Relaxed crystal structures

Pb2CoTeO6 (R-3), relaxed in r2SCAN+U:
{"group": "R-3", "cell": {"a": 5.706, "c": 13.753}, "sites": [["Pb", "6c", 0, 0, 0.253], ["Co", "3a", 0, 0, 0], ["Te", "3b", 0, 0, 0.5], ["O", "18f", 0.0193, 0.4615, 0.2482]]}
